Relaxed structures: R-3m YOF(0001) on Fd-3m Si(111)

1 cell of YOF(0001) on 1 of Si(111), with [11-20] along [10-1]; the film is strained by +1.4% and +1.4% in the plane and −1.2% along its normal. The learned potential PET-MAD placed the film on the substrate, for up to three pairs of terminations. DFT then relaxed up to 6 Å on each side of the interface, with the rest of the substrate held and the rest of the film rigid, and the same atoms of each slab alone.

The strained slab of R-3m YOF(0001) alone (6 F, 6 O and 6 Y atoms), relaxed in r2SCAN+rVV10:
18
Lattice="3.8403 0 0 -1.9202 3.3258 0 0 0 30.72" pbc="T T F"
F 1.903 3.288 6.747
Y -0.018 2.179 7.779
O 1.902 1.071 8.326
O -0.018 2.18 10.009
Y 1.902 1.071 10.554
F 1.902 3.289 11.58
F 1.902 1.071 12.951
Y 1.902 3.289 13.975
O -0.018 2.18 14.512
O 1.902 3.288 16.229
Y -0.018 2.18 16.765
F 1.902 1.071 17.79
F -0.018 2.18 19.152
Y 1.901 1.072 20.188
O 1.903 3.289 20.734
O 1.903 1.071 22.415
Y 1.902 3.288 22.967
F -0.015 2.184 23.998
